Relaxed structures: Fd-3m YRh2(111) on P63/mmc BN(0001)

3 cells of YRh2(111) on 13 of BN(0001), with [11-2] along [7-5-20]; the film is strained by −1.5% and −1.5% in the plane and +1.5% along its normal. The learned potential PET-MAD placed the film on the substrate, for up to three pairs of terminations. DFT then relaxed up to 6 Å on each side of the interface, with the rest of the substrate held and the rest of the film rigid, and the same atoms of each slab alone.

The interface (78 B, 78 N, 36 Rh and 18 Y atoms), relaxed in r2SCAN+rVV10:
210
Lattice="-2.5023 8.6682 0 -6.2557 -6.5011 0 0 0 44.8" pbc="T T F"
B -6.239 -5.056 6.887
N -6.239 -3.612 6.886
N -3.737 -3.611 6.886
B -4.988 -2.889 6.887
N -7.49 -1.444 6.886
N -4.988 -1.444 6.886
N -2.486 -1.444 6.886
B -6.239 -0.722 6.887
B -3.737 -0.722 6.887
B -1.234 -0.722 6.887
N -6.239 0.723 6.886
N -3.737 0.723 6.886
N -1.235 0.723 6.886
B -7.49 1.445 6.887
B -4.988 1.445 6.887
B -2.486 1.445 6.887
N -7.49 2.89 6.886
N -4.988 2.89 6.886
N -2.486 2.89 6.886
B -6.239 3.612 6.887
B -3.737 3.612 6.887
B -1.235 3.612 6.887
N -3.737 5.057 6.886
B -4.988 5.779 6.887
B -2.486 5.779 6.887
N -2.486 7.224 6.886
N -6.266 -5.066 10.209
B -6.265 -3.621 10.21
B -3.763 -3.621 10.21
N -5.014 -2.898 10.209
B -7.516 -1.454 10.21
B -5.014 -1.454 10.21
B -2.512 -1.454 10.21
N -6.266 -0.732 10.209
N -3.763 -0.732 10.209
N -1.261 -0.732 10.209
B -6.265 0.713 10.21
B -3.763 0.713 10.21
B -1.261 0.713 10.21
N -7.517 1.436 10.209
N -5.014 1.436 10.209
N -2.512 1.436 10.209
B -7.516 2.88 10.21
B -5.014 2.88 10.21
B -2.512 2.88 10.21
N -6.266 3.603 10.209
N -3.763 3.603 10.209
N -1.261 3.603 10.209
B -3.763 5.047 10.21
N -5.014 5.77 10.209
N -2.512 5.77 10.209
B -2.512 7.214 10.21
B -6.256 -5.056 13.578
N -6.256 -3.612 13.578
N -3.753 -3.612 13.578
B -5.005 -2.889 13.578
N -7.507 -1.445 13.578
N -5.005 -1.445 13.578
N -2.502 -1.445 13.578
B -6.256 -0.722 13.578
B -3.753 -0.722 13.578
B -1.251 -0.722 13.578
N -6.256 0.722 13.578
N -3.753 0.722 13.578
N -1.251 0.722 13.578
B -7.507 1.445 13.578
B -5.005 1.445 13.578
B -2.502 1.445 13.578
N -7.507 2.889 13.578
N -5.005 2.889 13.578
N -2.502 2.889 13.578
B -6.256 3.612 13.578
B -3.753 3.612 13.578
B -1.251 3.612 13.578
N -3.753 5.056 13.578
B -5.005 5.779 13.578
B -2.502 5.779 13.578
N -2.502 7.223 13.578
N -6.256 -5.056 16.814
B -6.256 -3.612 16.814
B -3.753 -3.612 16.814
N -5.005 -2.889 16.814
B -7.507 -1.445 16.814
B -5.005 -1.445 16.814
B -2.502 -1.445 16.814
N -6.256 -0.722 16.814
N -3.753 -0.722 16.814
N -1.251 -0.722 16.814
B -6.256 0.722 16.814
B -3.753 0.722 16.814
B -1.251 0.722 16.814
N -7.507 1.445 16.814
N -5.005 1.445 16.814
N -2.502 1.445 16.814
B -7.507 2.889 16.814
B -5.005 2.889 16.814
B -2.502 2.889 16.814
N -6.256 3.612 16.814
N -3.753 3.612 16.814
N -1.251 3.612 16.814
B -3.753 5.056 16.814
N -5.005 5.779 16.814
N -2.502 5.779 16.814
B -2.502 7.223 16.814
B -6.257 -5.057 20.102
N -6.256 -3.613 20.108
N -3.754 -3.613 20.109
B -5.005 -2.891 20.109
N -7.507 -1.446 20.101
N -5.006 -1.446 20.108
N -2.503 -1.447 20.101
B -6.256 -0.723 20.102
B -3.755 -0.724 20.103
B -1.253 -0.723 20.097
N -6.257 0.721 20.097
N -3.755 0.721 20.097
N -1.252 0.721 20.097
B -7.508 1.443 20.097
B -5.006 1.443 20.096
B -2.503 1.443 20.096
N -7.509 2.888 20.101
N -5.006 2.888 20.097
N -2.504 2.888 20.097
B -6.258 3.611 20.103
B -3.755 3.611 20.096
B -1.252 3.61 20.104
N -3.754 5.055 20.097
B -5.006 5.777 20.102
B -2.503 5.776 20.097
N -2.504 7.221 20.099
B -2.507 7.22 23.226
N -3.747 -0.725 23.329
N -1.252 -0.744 23.349
B -3.756 0.713 23.277
N -2.522 1.446 23.327
N -4.998 1.453 23.325
B -5.015 2.888 23.279
B -2.502 2.891 23.277
N -6.266 3.598 23.329
N -3.754 3.593 23.326
N -1.261 3.618 23.327
N -2.492 5.788 23.345
N -6.262 -5.059 23.402
B -7.511 -1.45 23.374
B -2.509 -1.447 23.377
N -6.259 -0.725 23.401
N -7.53 1.447 23.351
B -7.51 2.887 23.379
N -5.011 5.774 23.402
B -6.28 -3.616 23.531
B -3.748 -3.632 23.526
B -5 -1.43 23.534
B -6.264 0.731 23.516
B -1.264 0.709 23.517
B -3.745 5.051 23.517
N -5.009 -2.893 23.601
Rh -5.878 -0.201 25.538
Rh -0.644 1.507 25.537
Rh -4.723 5.184 25.539
Y -2.5 7.22 25.93
Y -3.741 2.157 25.969
Y -5 -2.893 26.116
Rh -6.227 1.457 27.646
Rh -3.137 4.659 27.641
Rh -5.626 -5.453 27.733
Rh -2.474 -2.143 27.735
Rh -6.918 -1.06 27.747
Rh -4.379 -0.344 27.703
Rh -1.893 0.386 27.673
Rh -1.264 2.883 27.714
Rh -5.62 3.973 27.719
Y -5.011 -2.888 29.331
Y -3.763 2.167 29.261
Y -2.51 7.222 29.25
Rh -2.928 -0.728 29.872
Rh -6.689 2.89 29.873
Rh -1.675 4.335 29.872
Y -5.855 0.014 30.391
Y -0.852 1.433 30.396
Y -4.586 5.054 30.391
Rh -4.595 -4.338 32.036
Rh -6.471 -2.53 32.033
Rh -3.966 -1.809 32.039
Rh -1.466 -1.085 32.033
Rh -3.344 0.719 32.036
Rh -7.72 1.803 32.039
Rh -5.22 2.526 32.033
Rh -2.715 3.247 32.039
Rh -2.093 5.775 32.036
Y -5.846 -0.004 33.659
Y -0.842 1.44 33.659
Y -4.595 5.052 33.659
Rh -5.013 -2.893 34.292
Rh -3.762 2.163 34.292
Rh -2.511 7.22 34.292
Y -2.925 -0.725 34.669
Y -6.679 2.887 34.669
Y -1.674 4.331 34.669
Rh -6.063 -3.992 36.405
Rh -3.525 -3.269 36.392
Rh -5.42 -1.431 36.403
Rh -0.415 0.014 36.403
Rh -7.279 0.343 36.392
Rh -4.812 1.064 36.405
Rh -2.274 1.787 36.392
Rh -4.169 3.626 36.403
Rh -3.561 6.121 36.405
Y -2.909 -0.731 37.819
Y -6.663 2.881 37.819
Y -1.658 4.325 37.819

The strained slab of Fd-3m YRh2(111) alone (36 Rh and 18 Y atoms), relaxed in r2SCAN+rVV10:
54
Lattice="-2.5023 8.6682 0 -6.2557 -6.5011 0 0 0 25.6" pbc="T T F"
Rh -5.825 -0.001 6.691
Rh -0.821 1.444 6.691
Rh -4.574 5.055 6.691
Y -4.993 -2.889 7.097
Y -3.742 2.167 7.097
Y -2.49 7.223 7.097
Rh -5.594 -5.424 8.754
Rh -2.482 -2.172 8.818
Rh -6.859 -1.084 8.817
Rh -4.343 -0.367 8.754
Rh -1.855 0.361 8.817
Rh -6.235 1.44 8.818
Rh -1.23 2.884 8.818
Rh -5.608 3.972 8.817
Rh -3.092 4.689 8.754
Y -4.994 -2.889 10.382
Y -3.743 2.168 10.382
Y -2.492 7.224 10.382
Rh -2.917 -0.72 10.966
Rh -6.671 2.892 10.966
Rh -1.666 4.337 10.966
Y -5.831 0.001 11.491
Y -0.827 1.446 11.491
Y -4.58 5.058 11.491
Rh -4.589 -4.331 13.14
Rh -6.465 -2.523 13.138
Rh -3.96 -1.802 13.144
Rh -1.46 -1.078 13.138
Rh -3.338 0.725 13.14
Rh -7.714 1.809 13.144
Rh -5.214 2.533 13.138
Rh -2.709 3.254 13.144
Rh -2.087 5.782 13.14
Y -5.84 0.002 14.764
Y -0.836 1.447 14.764
Y -4.589 5.059 14.764
Rh -5.007 -2.887 15.397
Rh -3.756 2.17 15.397
Rh -2.505 7.226 15.397
Y -2.919 -0.718 15.773
Y -6.673 2.893 15.773
Y -1.668 4.338 15.773
Rh -6.057 -3.985 17.509
Rh -3.519 -3.262 17.497
Rh -5.414 -1.424 17.508
Rh -0.409 0.021 17.508
Rh -7.273 0.349 17.497
Rh -4.806 1.071 17.509
Rh -2.268 1.794 17.497
Rh -4.163 3.633 17.508
Rh -3.555 6.128 17.509
Y -2.903 -0.724 18.923
Y -6.657 2.888 18.923
Y -1.652 4.332 18.923

The interface (78 B, 78 N, 36 Rh and 18 Y atoms), relaxed in r2SCAN+rVV10:
210
Lattice="-2.5023 8.6682 0 -6.2557 -6.5011 0 0 0 44.8" pbc="T T F"
B -6.239 -5.056 6.704
N -6.239 -3.612 6.703
N -3.737 -3.611 6.703
B -4.988 -2.889 6.704
N -7.49 -1.444 6.703
N -4.988 -1.444 6.703
N -2.486 -1.444 6.703
B -6.239 -0.722 6.704
B -3.737 -0.722 6.704
B -1.234 -0.722 6.704
N -6.239 0.723 6.703
N -3.737 0.723 6.703
N -1.235 0.723 6.703
B -7.49 1.445 6.704
B -4.988 1.445 6.704
B -2.486 1.445 6.704
N -7.49 2.89 6.703
N -4.988 2.89 6.703
N -2.486 2.89 6.703
B -6.239 3.612 6.704
B -3.737 3.612 6.704
B -1.235 3.612 6.704
N -3.737 5.057 6.703
B -4.988 5.779 6.704
B -2.486 5.779 6.704
N -2.486 7.224 6.703
N -6.266 -5.066 10.027
B -6.265 -3.621 10.027
B -3.763 -3.621 10.027
N -5.014 -2.898 10.027
B -7.516 -1.454 10.027
B -5.014 -1.454 10.027
B -2.512 -1.454 10.027
N -6.266 -0.732 10.027
N -3.763 -0.732 10.027
N -1.261 -0.732 10.027
B -6.265 0.713 10.027
B -3.763 0.713 10.027
B -1.261 0.713 10.027
N -7.517 1.436 10.027
N -5.014 1.436 10.027
N -2.512 1.436 10.027
B -7.516 2.88 10.027
B -5.014 2.88 10.027
B -2.512 2.88 10.027
N -6.266 3.603 10.027
N -3.763 3.603 10.027
N -1.261 3.603 10.027
B -3.763 5.047 10.027
N -5.014 5.77 10.027
N -2.512 5.77 10.027
B -2.512 7.214 10.027
B -6.256 -5.056 13.395
N -6.256 -3.612 13.395
N -3.753 -3.612 13.395
B -5.005 -2.889 13.395
N -7.507 -1.445 13.395
N -5.005 -1.445 13.395
N -2.502 -1.445 13.395
B -6.256 -0.722 13.395
B -3.753 -0.722 13.395
B -1.251 -0.722 13.395
N -6.256 0.722 13.395
N -3.753 0.722 13.395
N -1.251 0.722 13.395
B -7.507 1.445 13.395
B -5.005 1.445 13.395
B -2.502 1.445 13.395
N -7.507 2.889 13.395
N -5.005 2.889 13.395
N -2.502 2.889 13.395
B -6.256 3.612 13.395
B -3.753 3.612 13.395
B -1.251 3.612 13.395
N -3.753 5.056 13.395
B -5.005 5.779 13.395
B -2.502 5.779 13.395
N -2.502 7.223 13.395
N -6.256 -5.056 16.631
B -6.256 -3.612 16.631
B -3.753 -3.612 16.631
N -5.005 -2.889 16.631
B -7.507 -1.445 16.631
B -5.005 -1.445 16.631
B -2.502 -1.445 16.631
N -6.256 -0.722 16.631
N -3.753 -0.722 16.631
N -1.251 -0.722 16.631
B -6.256 0.722 16.631
B -3.753 0.722 16.631
B -1.251 0.722 16.631
N -7.507 1.445 16.631
N -5.005 1.445 16.631
N -2.502 1.445 16.631
B -7.507 2.889 16.631
B -5.005 2.889 16.631
B -2.502 2.889 16.631
N -6.256 3.612 16.631
N -3.753 3.612 16.631
N -1.251 3.612 16.631
B -3.753 5.056 16.631
N -5.005 5.779 16.631
N -2.502 5.779 16.631
B -2.502 7.223 16.631
B -6.236 -5.065 19.92
N -6.236 -3.62 19.919
N -3.734 -3.62 19.921
B -4.985 -2.898 19.917
N -7.488 -1.453 19.913
N -4.985 -1.453 19.923
N -2.483 -1.453 19.924
B -6.237 -0.731 19.918
B -3.734 -0.731 19.923
B -1.232 -0.73 19.922
N -6.237 0.714 19.919
N -3.734 0.714 19.924
N -1.232 0.714 19.922
B -7.487 1.437 19.916
B -4.985 1.436 19.921
B -2.483 1.436 19.921
N -7.488 2.881 19.919
N -4.985 2.881 19.92
N -2.483 2.881 19.921
B -6.236 3.603 19.921
B -3.734 3.604 19.917
B -1.231 3.604 19.918
N -3.734 5.048 19.919
B -4.985 5.771 19.921
B -2.483 5.77 19.918
N -2.483 7.215 19.921
B -5.012 -1.449 23.145
N -6.258 -0.733 23.123
B -2.492 2.878 23.142
N -6.255 3.597 23.109
N -1.249 3.599 23.129
N -2.503 5.765 23.143
B -2.51 7.203 23.135
N -6.255 -5.071 23.184
B -6.262 -3.629 23.207
B -3.746 -3.635 23.172
N -5.002 -2.901 23.237
B -7.506 -1.457 23.155
B -2.499 -1.459 23.224
N -3.755 -0.742 23.21
N -1.246 -0.735 23.196
B -6.248 0.705 23.204
B -3.756 0.705 23.233
B -1.249 0.711 23.233
N -7.51 1.431 23.243
N -5.001 1.431 23.192
N -2.504 1.436 23.233
B -7.504 2.887 23.179
B -5.014 2.874 23.189
N -3.75 3.594 23.245
B -3.754 5.049 23.221
N -5.005 5.765 23.198
Y -4.447 -2.295 25.905
Y -8.236 1.323 25.922
Y -3.263 2.74 25.898
Rh -5.076 -4.851 27.341
Rh -6.952 -3.007 27.307
Rh -1.954 -1.558 27.332
Rh -6.362 -0.496 27.328
Rh -3.821 0.212 27.339
Rh -1.355 0.949 27.327
Rh -5.699 2.052 27.317
Rh -5.113 4.568 27.325
Rh -2.574 5.258 27.339
Y -4.476 -2.297 29.022
Y -8.228 1.312 29.03
Y -3.218 2.76 29.018
Rh -6.553 -4.46 29.45
Rh -5.301 0.593 29.451
Rh -4.05 5.647 29.454
Y -7.385 -1.577 30.071
Y -2.382 -0.13 30.075
Y -6.133 3.48 30.071
Rh -6.143 -5.908 31.646
Rh -3.013 -2.656 31.649
Rh -4.892 -0.851 31.646
Rh -6.767 0.956 31.649
Rh -1.762 2.401 31.649
Rh -3.641 4.205 31.646
Rh -5.516 -3.382 31.652
Rh -4.265 1.675 31.652
Rh -3.014 6.731 31.652
Y -7.388 -1.573 33.318
Y -2.384 -0.128 33.318
Y -6.137 3.484 33.318
Rh -4.47 -2.296 33.833
Rh -8.223 1.316 33.833
Rh -3.219 2.761 33.833
Y -6.555 -4.462 34.404
Y -5.304 0.595 34.404
Y -4.053 5.651 34.404
Rh -4.055 -3.731 36.035
Rh -5.92 -1.933 36.036
Rh -3.429 -1.219 36.03
Rh -0.916 -0.488 36.036
Rh -7.808 -0.119 36.035
Rh -2.804 1.326 36.035
Rh -7.183 2.393 36.03
Rh -4.669 3.123 36.036
Rh -2.178 3.838 36.03
Y -6.548 -4.464 37.673
Y -5.297 0.592 37.673
Y -4.045 5.649 37.673
Rh -7.392 -1.58 38.111
Rh -2.387 -0.135 38.111
Rh -6.141 3.476 38.111

The strained slab of Fd-3m YRh2(111) alone (36 Rh and 18 Y atoms), relaxed in r2SCAN+rVV10:
54
Lattice="-2.5023 8.6682 0 -6.2557 -6.5011 0 0 0 25.6" pbc="T T F"
Y -4.457 -2.298 6.699
Y -8.211 1.314 6.699
Y -3.207 2.759 6.699
Rh -6.962 -3.006 8.132
Rh -1.957 -1.562 8.132
Rh -6.344 -0.503 8.132
Rh -1.339 0.942 8.132
Rh -5.711 2.05 8.132
Rh -5.093 4.554 8.132
Rh -5.065 -4.832 8.153
Rh -3.814 0.224 8.153
Rh -2.562 5.281 8.153
Y -4.464 -2.298 9.82
Y -8.217 1.314 9.82
Y -3.213 2.758 9.82
Rh -6.545 -4.465 10.259
Rh -5.294 0.591 10.259
Rh -4.043 5.647 10.259
Y -7.38 -1.577 10.883
Y -2.375 -0.132 10.883
Y -6.128 3.48 10.883
Rh -6.134 -5.911 12.456
Rh -5.507 -3.384 12.462
Rh -3.004 -2.658 12.458
Rh -4.883 -0.854 12.456
Rh -6.758 0.953 12.458
Rh -4.256 1.672 12.462
Rh -1.753 2.398 12.458
Rh -3.632 4.202 12.456
Rh -3.005 6.728 12.462
Y -7.38 -1.576 14.128
Y -2.375 -0.131 14.128
Y -6.128 3.481 14.128
Rh -4.461 -2.298 14.643
Rh -8.214 1.313 14.643
Rh -3.21 2.758 14.643
Y -6.546 -4.465 15.213
Y -5.295 0.592 15.213
Y -4.044 5.648 15.213
Rh -4.046 -3.734 16.845
Rh -5.911 -1.936 16.845
Rh -3.42 -1.221 16.84
Rh -0.907 -0.491 16.845
Rh -7.799 -0.122 16.845
Rh -2.795 1.323 16.845
Rh -7.174 2.39 16.84
Rh -4.66 3.121 16.845
Rh -2.169 3.835 16.84
Y -6.539 -4.467 18.483
Y -5.288 0.589 18.483
Y -4.036 5.646 18.483
Rh -7.383 -1.583 18.92
Rh -2.378 -0.138 18.92
Rh -6.132 3.474 18.92

The interface (78 B, 78 N, 36 Rh and 18 Y atoms), relaxed in r2SCAN+rVV10:
210
Lattice="-2.5023 8.6682 0 -6.2557 -6.5011 0 0 0 44.8" pbc="T T F"
B -6.239 -5.056 7.23
N -6.239 -3.612 7.229
N -3.737 -3.611 7.229
B -4.988 -2.889 7.23
N -7.49 -1.444 7.229
N -4.988 -1.444 7.229
N -2.486 -1.444 7.229
B -6.239 -0.722 7.23
B -3.737 -0.722 7.23
B -1.234 -0.722 7.23
N -6.239 0.723 7.229
N -3.737 0.723 7.229
N -1.235 0.723 7.229
B -7.49 1.445 7.23
B -4.988 1.445 7.23
B -2.486 1.445 7.23
N -7.49 2.89 7.229
N -4.988 2.89 7.229
N -2.486 2.89 7.229
B -6.239 3.612 7.23
B -3.737 3.612 7.23
B -1.235 3.612 7.23
N -3.737 5.057 7.229
B -4.988 5.779 7.23
B -2.486 5.779 7.23
N -2.486 7.224 7.229
N -6.266 -5.066 10.553
B -6.265 -3.621 10.553
B -3.763 -3.621 10.553
N -5.014 -2.898 10.553
B -7.516 -1.454 10.553
B -5.014 -1.454 10.553
B -2.512 -1.454 10.553
N -6.266 -0.732 10.553
N -3.763 -0.732 10.553
N -1.261 -0.732 10.553
B -6.265 0.713 10.553
B -3.763 0.713 10.553
B -1.261 0.713 10.553
N -7.517 1.436 10.553
N -5.014 1.436 10.553
N -2.512 1.436 10.553
B -7.516 2.88 10.553
B -5.014 2.88 10.553
B -2.512 2.88 10.553
N -6.266 3.603 10.553
N -3.763 3.603 10.553
N -1.261 3.603 10.553
B -3.763 5.047 10.553
N -5.014 5.77 10.553
N -2.512 5.77 10.553
B -2.512 7.214 10.553
B -6.256 -5.056 13.921
N -6.256 -3.612 13.921
N -3.753 -3.612 13.921
B -5.005 -2.889 13.921
N -7.507 -1.445 13.921
N -5.005 -1.445 13.921
N -2.502 -1.445 13.921
B -6.256 -0.722 13.921
B -3.753 -0.722 13.921
B -1.251 -0.722 13.921
N -6.256 0.722 13.921
N -3.753 0.722 13.921
N -1.251 0.722 13.921
B -7.507 1.445 13.921
B -5.005 1.445 13.921
B -2.502 1.445 13.921
N -7.507 2.889 13.921
N -5.005 2.889 13.921
N -2.502 2.889 13.921
B -6.256 3.612 13.921
B -3.753 3.612 13.921
B -1.251 3.612 13.921
N -3.753 5.056 13.921
B -5.005 5.779 13.921
B -2.502 5.779 13.921
N -2.502 7.223 13.921
N -6.256 -5.056 17.157
B -6.256 -3.612 17.157
B -3.753 -3.612 17.157
N -5.005 -2.889 17.157
B -7.507 -1.445 17.157
B -5.005 -1.445 17.157
B -2.502 -1.445 17.157
N -6.256 -0.722 17.157
N -3.753 -0.722 17.157
N -1.251 -0.722 17.157
B -6.256 0.722 17.157
B -3.753 0.722 17.157
B -1.251 0.722 17.157
N -7.507 1.445 17.157
N -5.005 1.445 17.157
N -2.502 1.445 17.157
B -7.507 2.889 17.157
B -5.005 2.889 17.157
B -2.502 2.889 17.157
N -6.256 3.612 17.157
N -3.753 3.612 17.157
N -1.251 3.612 17.157
B -3.753 5.056 17.157
N -5.005 5.779 17.157
N -2.502 5.779 17.157
B -2.502 7.223 17.157
B -6.258 -5.054 20.398
N -6.256 -3.61 20.4
N -3.756 -3.614 20.402
B -5.005 -2.888 20.402
N -7.509 -1.446 20.403
N -5.008 -1.443 20.403
N -2.503 -1.445 20.401
B -6.259 -0.721 20.401
B -3.755 -0.724 20.402
B -1.253 -0.721 20.398
N -6.258 0.723 20.403
N -3.756 0.721 20.4
N -1.253 0.724 20.404
B -7.509 1.445 20.402
B -5.006 1.445 20.402
B -2.506 1.445 20.399
N -7.51 2.89 20.4
N -5.005 2.89 20.402
N -2.505 2.889 20.401
B -6.258 3.61 20.4
B -3.755 3.613 20.401
B -1.253 3.611 20.402
N -3.755 5.058 20.402
B -5.008 5.779 20.401
B -2.503 5.78 20.402
N -2.505 7.224 20.4
B -1.254 0.723 23.648
N -6.263 -5.057 23.694
B -6.261 -3.607 23.686
B -3.765 -3.61 23.676
N -5.011 -2.888 23.652
B -7.521 -1.448 23.73
B -4.999 -1.449 23.733
B -2.512 -1.445 23.714
N -3.758 -0.721 23.657
N -1.258 -0.718 23.697
B -6.262 0.734 23.734
B -3.759 0.721 23.688
N -7.514 1.444 23.656
N -5.008 1.441 23.652
N -2.502 1.444 23.699
B -7.512 2.884 23.712
B -5.01 2.882 23.678
B -2.502 2.893 23.714
N -6.259 3.612 23.705
N -3.761 3.611 23.705
N -1.256 3.614 23.653
B -3.755 5.058 23.677
N -5.011 5.775 23.702
N -2.508 5.78 23.653
B -2.507 7.222 23.686
N -6.26 -0.721 23.855
Y -5.026 4.324 26.744
Y -6.278 -0.729 26.779
Y -1.279 0.714 26.756
Rh -3.354 -1.457 27.263
Rh -7.09 2.146 27.264
Rh -2.09 3.611 27.265
Y -5.439 -3.626 28.037
Y -4.189 1.439 28.041
Y -2.943 6.492 28.038
Rh -6.049 -6.155 29.485
Rh -2.933 -2.896 29.461
Rh -7.314 -1.824 29.476
Rh -4.795 -1.098 29.501
Rh -2.311 -0.377 29.461
Rh -6.687 0.718 29.477
Rh -1.681 2.162 29.461
Rh -6.063 3.234 29.465
Rh -3.546 3.959 29.49
Y -5.441 -3.623 31.21
Y -4.189 1.434 31.212
Y -2.939 6.491 31.21
Rh -6.279 -0.731 31.64
Rh -1.275 0.714 31.634
Rh -5.028 4.326 31.634
Y -3.356 -1.455 32.231
Y -7.11 2.156 32.231
Y -2.105 3.601 32.231
Rh -6.496 -4.719 33.873
Rh -3.965 -3.99 33.87
Rh -5.859 -2.164 33.865
Rh -0.854 -0.719 33.865
Rh -7.718 -0.378 33.87
Rh -5.245 0.338 33.873
Rh -2.713 1.067 33.87
Rh -4.608 2.893 33.865
Rh -3.994 5.394 33.873
Y -3.352 -1.452 35.531
Y -7.105 2.159 35.531
Y -2.101 3.604 35.531
Rh -5.439 -3.622 35.994
Rh -4.188 1.435 35.994
Rh -2.937 6.491 35.994
Y -6.272 -0.728 36.882
Y -1.267 0.717 36.882
Y -5.021 4.329 36.882
Rh -5.013 -5.073 38.104
Rh -6.905 -3.255 38.104
Rh -4.392 -2.528 38.101
Rh -1.9 -1.811 38.104
Rh -3.762 -0.017 38.104
Rh -8.146 1.083 38.101
Rh -5.654 1.801 38.104
Rh -3.141 2.528 38.101
Rh -2.511 5.04 38.104

The strained slab of Fd-3m YRh2(111) alone (36 Rh and 18 Y atoms), relaxed in r2SCAN+rVV10:
54
Lattice="-2.5023 8.6682 0 -6.2557 -6.5011 0 0 0 25.6" pbc="T T F"
Y -6.279 -0.721 7.081
Y -1.274 0.724 7.079
Y -5.029 4.336 7.081
Rh -3.346 -1.444 7.606
Rh -7.101 2.168 7.605
Rh -2.095 3.611 7.605
Y -5.442 -3.612 8.368
Y -4.19 1.444 8.367
Y -2.939 6.501 8.367
Rh -6.048 -6.146 9.83
Rh -2.933 -2.886 9.8
Rh -7.315 -1.812 9.803
Rh -4.797 -1.089 9.829
Rh -2.31 -0.368 9.803
Rh -6.686 0.726 9.799
Rh -1.682 2.171 9.8
Rh -6.063 3.244 9.803
Rh -3.546 3.967 9.829
Y -5.442 -3.611 11.544
Y -4.191 1.445 11.544
Y -2.94 6.501 11.544
Rh -6.28 -0.719 11.971
Rh -1.275 0.725 11.972
Rh -5.029 4.337 11.971
Y -3.357 -1.444 12.566
Y -7.111 2.168 12.566
Y -2.106 3.612 12.566
Rh -6.497 -4.707 14.207
Rh -3.965 -3.978 14.204
Rh -5.859 -2.152 14.199
Rh -0.855 -0.708 14.199
Rh -7.719 -0.367 14.204
Rh -5.245 0.349 14.207
Rh -2.714 1.078 14.204
Rh -4.608 2.904 14.199
Rh -3.994 5.406 14.207
Y -3.352 -1.441 15.865
Y -7.106 2.171 15.865
Y -2.101 3.615 15.865
Rh -5.44 -3.61 16.328
Rh -4.188 1.446 16.328
Rh -2.937 6.503 16.328
Y -6.272 -0.716 17.216
Y -1.268 0.728 17.216
Y -5.021 4.34 17.216
Rh -5.014 -5.062 18.438
Rh -6.905 -3.244 18.438
Rh -4.393 -2.517 18.435
Rh -1.901 -1.799 18.438
Rh -3.763 -0.005 18.438
Rh -8.146 1.095 18.435
Rh -5.654 1.812 18.438
Rh -3.142 2.539 18.435
Rh -2.512 5.051 18.438
